Relaxed structures: Pnma Sr2Sn(001) on P42/mnm TiO2(100)

2 cells of Sr2Sn(001) on 7 of TiO2(100), with [010] along [01-1]; the film is strained by +4.1% and +1.6% in the plane and −1.8% along its normal. The learned potential PET-MAD placed the film on the substrate, for up to three pairs of terminations. DFT then relaxed up to 6 Å on each side of the interface, with the rest of the substrate held and the rest of the film rigid, and the same atoms of each slab alone.

The interface (112 O, 20 Sn, 40 Sr and 56 Ti atoms), relaxed in r2SCAN+rVV10:
228
Lattice="2.9574 4.5875 0 -14.787 9.175 0 0 0 56" pbc="T T F"
O -0.002 1.715 7.024
O -8.874 6.302 7.024
O -5.917 6.302 7.024
O -2.959 6.302 7.024
O -0.002 6.302 7.024
O -11.831 10.89 7.024
O -8.874 10.89 7.024
Ti -1.482 2.211 7.999
Ti -10.354 6.798 7.999
Ti -7.397 6.798 7.999
Ti -4.44 6.798 7.999
Ti -1.482 6.798 7.999
Ti -13.312 11.386 7.999
Ti -10.354 11.386 7.999
O -2.955 3.413 8.78
O 0.003 3.413 8.78
O -11.827 8 8.78
O -8.869 8 8.78
O -5.912 8 8.78
O -2.955 8 8.78
O -11.827 12.588 8.78
O -1.478 1.005 9.367
O -7.393 5.592 9.367
O -4.435 5.592 9.367
O -1.478 5.592 9.367
O -13.307 10.18 9.367
O -10.35 10.18 9.367
O -7.392 10.18 9.367
Ti -5.924 4.555 10.24
Ti -2.967 4.555 10.24
Ti -0.01 4.555 10.24
Ti -11.839 9.142 10.24
Ti -8.882 9.142 10.24
Ti -5.924 9.142 10.24
Ti -11.839 13.73 10.24
O -4.437 3.74 11.135
O -1.479 3.74 11.135
O 1.478 3.74 11.135
O -13.309 8.327 11.135
O -10.352 8.327 11.135
O -7.394 8.327 11.135
O -4.437 8.327 11.135
O 0 1.45 11.649
O -8.872 6.037 11.649
O -5.914 6.037 11.649
O -2.957 6.037 11.649
O 0 6.037 11.649
O -11.829 10.625 11.649
O -8.872 10.625 11.649
Ti -1.479 2.294 12.554
Ti 1.479 2.294 12.554
Ti -10.351 6.881 12.554
Ti -7.394 6.881 12.554
Ti -4.436 6.881 12.554
Ti -1.479 6.881 12.554
Ti -10.351 11.469 12.554
O -2.957 3.192 13.452
O 0 3.192 13.452
O -11.83 7.779 13.452
O -8.872 7.779 13.452
O -5.915 7.779 13.452
O -2.957 7.779 13.452
O -11.83 12.367 13.452
O -7.394 5.485 13.95
O -4.436 5.485 13.95
O -1.479 5.485 13.95
O 1.479 5.485 13.95
O -13.308 10.073 13.95
O -10.351 10.073 13.95
O -7.394 10.073 13.95
Ti 0 0 14.847
Ti -5.915 4.588 14.847
Ti -2.957 4.588 14.847
Ti 0 4.588 14.847
Ti -11.83 9.175 14.847
Ti -8.872 9.175 14.847
Ti -5.915 9.175 14.847
O -4.436 3.689 15.745
O -1.479 3.689 15.745
O 1.479 3.69 15.745
O -13.308 8.277 15.745
O -10.351 8.277 15.745
O -7.394 8.277 15.745
O -4.436 8.277 15.745
O 0 1.396 16.243
O -8.872 5.983 16.243
O -5.915 5.983 16.243
O -2.957 5.983 16.243
O 0 5.983 16.243
O -11.83 10.571 16.243
O -8.872 10.571 16.243
Ti -1.479 2.294 17.141
Ti 1.479 2.294 17.141
Ti -10.351 6.881 17.141
Ti -7.394 6.881 17.141
Ti -4.436 6.881 17.141
Ti -1.479 6.881 17.141
Ti -10.351 11.469 17.141
O -2.957 3.192 18.039
O 0 3.192 18.039
O -11.83 7.779 18.039
O -8.872 7.779 18.039
O -5.915 7.779 18.039
O -2.957 7.779 18.039
O -11.83 12.367 18.039
O -7.394 5.485 18.537
O -4.436 5.485 18.537
O -1.479 5.485 18.537
O 1.479 5.485 18.537
O -13.308 10.073 18.537
O -10.351 10.073 18.537
O -7.394 10.073 18.537
Ti 0 0 19.435
Ti -5.915 4.588 19.435
Ti -2.957 4.588 19.435
Ti 0 4.588 19.435
Ti -11.83 9.175 19.435
Ti -8.872 9.175 19.435
Ti -5.915 9.175 19.435
O -1.48 3.671 20.301
O 1.496 3.692 20.336
O -4.439 8.246 20.347
O -7.405 8.255 20.332
O -4.449 3.679 20.354
O -13.292 8.294 20.384
O -10.352 8.298 20.383
O 0.005 1.383 20.831
O -5.92 5.94 20.89
O -2.945 5.928 20.929
O -0.047 5.949 20.903
O -8.921 5.956 20.916
O -11.786 10.581 20.877
O -8.849 10.557 20.943
Ti -13.322 11.408 21.588
Ti -1.574 2.339 21.715
Ti -7.421 6.849 21.677
Ti -4.403 6.818 21.671
Ti -10.379 6.968 21.76
Ti -1.425 6.975 21.784
Ti -10.311 11.509 21.765
O 0.025 3.259 22.5
O -2.938 3.299 22.622
O -3.006 7.848 22.626
O -5.926 7.85 22.59
O -8.825 7.929 22.683
O -11.834 12.448 22.726
O -11.855 7.922 22.778
O -1.455 1.088 23.175
O -7.387 5.677 23.232
O -13.339 10.272 23.188
O -10.36 10.266 23.296
O -4.478 5.68 23.381
O -1.441 5.718 23.424
O -7.359 10.392 23.409
Ti -0.088 4.44 23.814
Ti -5.858 9.144 23.793
Ti 2.909 4.615 23.908
Ti -8.855 9.214 23.945
Ti -5.871 4.429 24.011
Ti -11.905 9.277 24.047
Ti -3.001 4.811 24.285
O -4.454 3.673 24.88
O -1.325 3.653 24.917
O -4.506 8.616 25.026
O 1.38 4.236 25.058
O -10.321 8.542 25.092
O -7.316 8.677 25.106
O -13.397 9.033 25.265
Sr -2.87 2.086 26.052
Sr -9.965 6.477 26.188
Sr 1.053 2.562 26.624
Sr -5.88 7.485 26.733
Sn -10.309 10.009 26.747
Sn -3.017 5.569 27.005
Sr -13.038 8.377 27.78
Sr -5.375 3.796 28.44
Sn -0.991 0.757 28.762
Sn -8.16 5.589 28.828
Sr -1.392 4.412 29.568
Sr -8.81 8.958 29.599
Sr -5.217 6.772 30.877
Sr -12.611 11.36 30.877
Sn -4.641 3.21 31.615
Sn -12.035 7.797 31.615
Sr -1.716 1.388 31.899
Sr -9.11 5.976 31.899
Sr -2.489 5.081 33.377
Sr -9.882 9.669 33.377
Sn 0.438 3.259 33.663
Sn -6.955 7.847 33.663
Sr -6.381 4.285 34.4
Sr -13.774 8.872 34.4
Sr -2.687 1.995 35.82
Sr -10.081 6.582 35.82
Sn -3.26 5.555 36.559
Sn -10.653 10.142 36.559
Sr 1.205 2.787 36.843
Sr -6.188 7.374 36.843
Sr -5.413 3.682 38.325
Sr -12.807 8.27 38.325
Sn -0.949 0.917 38.609
Sn -8.342 5.504 38.609
Sr -1.521 4.479 39.345
Sr -8.915 9.066 39.345
Sr -5.217 6.772 40.768
Sr -12.611 11.36 40.768
Sn -4.641 3.21 41.506
Sn -12.035 7.797 41.506
Sr -1.716 1.388 41.791
Sr -9.11 5.976 41.791
Sr -2.489 5.081 43.269
Sr -9.882 9.669 43.269
Sn 0.438 3.259 43.554
Sn -6.955 7.847 43.554
Sr -6.381 4.285 44.291
Sr -13.774 8.872 44.291
Sr -2.712 2.006 45.682
Sr -10.105 6.593 45.682
Sn -3.203 5.521 46.555
Sn -10.597 10.109 46.555
Sr 1.328 2.716 46.706
Sr -6.065 7.303 46.706
Sn -1.004 0.954 48.331
Sn -8.398 5.541 48.331
Sr -5.545 3.766 48.393
Sr -12.938 8.353 48.393
Sr -1.106 4.232 49.006
Sr -8.499 8.819 49.006

The strained slab of Pnma Sr2Sn(001) alone (20 Sn and 40 Sr atoms), relaxed in r2SCAN+rVV10:
60
Lattice="2.9574 4.5875 0 -14.787 9.175 0 0 0 35.84" pbc="T T F"
Sr -3.073 2.216 6.504
Sr -10.471 6.806 6.5
Sr 1.368 2.679 7.102
Sr -6.027 7.269 7.099
Sn -3.17 5.493 7.179
Sn -10.568 10.081 7.173
Sr -5.508 3.732 8.801
Sr -12.903 8.319 8.801
Sn -0.978 0.924 8.944
Sn -8.371 5.514 8.944
Sr -1.46 4.438 9.815
Sr -8.855 9.023 9.812
Sr -5.185 6.746 11.211
Sr -12.578 11.333 11.211
Sn -4.609 3.183 11.948
Sn -12.003 7.77 11.948
Sr -1.684 1.361 12.233
Sr -9.078 5.949 12.233
Sr -2.456 5.054 13.711
Sr -9.85 9.642 13.711
Sn 0.47 3.232 13.997
Sn -6.923 7.82 13.997
Sr -6.349 4.258 14.734
Sr -13.742 8.845 14.734
Sr -2.655 1.968 16.154
Sr -10.049 6.556 16.154
Sn -3.227 5.528 16.892
Sn -10.621 10.116 16.892
Sr 1.238 2.76 17.176
Sr -6.156 7.348 17.176
Sr -5.381 3.656 18.659
Sr -12.775 8.243 18.659
Sn -0.916 0.89 18.942
Sn -8.31 5.478 18.942
Sr -1.489 4.452 19.679
Sr -8.882 9.04 19.679
Sr -5.185 6.746 21.102
Sr -12.578 11.333 21.102
Sn -4.609 3.183 21.839
Sn -12.003 7.77 21.839
Sr -1.684 1.361 22.124
Sr -9.078 5.949 22.124
Sr -2.456 5.054 23.602
Sr -9.85 9.642 23.602
Sn 0.47 3.232 23.887
Sn -6.923 7.82 23.887
Sr -6.349 4.258 24.625
Sr -13.742 8.845 24.625
Sr -2.68 1.979 26.016
Sr -10.073 6.567 26.016
Sn -3.171 5.495 26.889
Sn -10.565 10.082 26.889
Sr 1.361 2.689 27.04
Sr -6.033 7.276 27.04
Sn -0.972 0.927 28.664
Sr -5.513 3.739 28.727
Sn -8.366 5.515 28.664
Sr -12.906 8.327 28.727
Sr -1.073 4.205 29.34
Sr -8.467 8.793 29.34
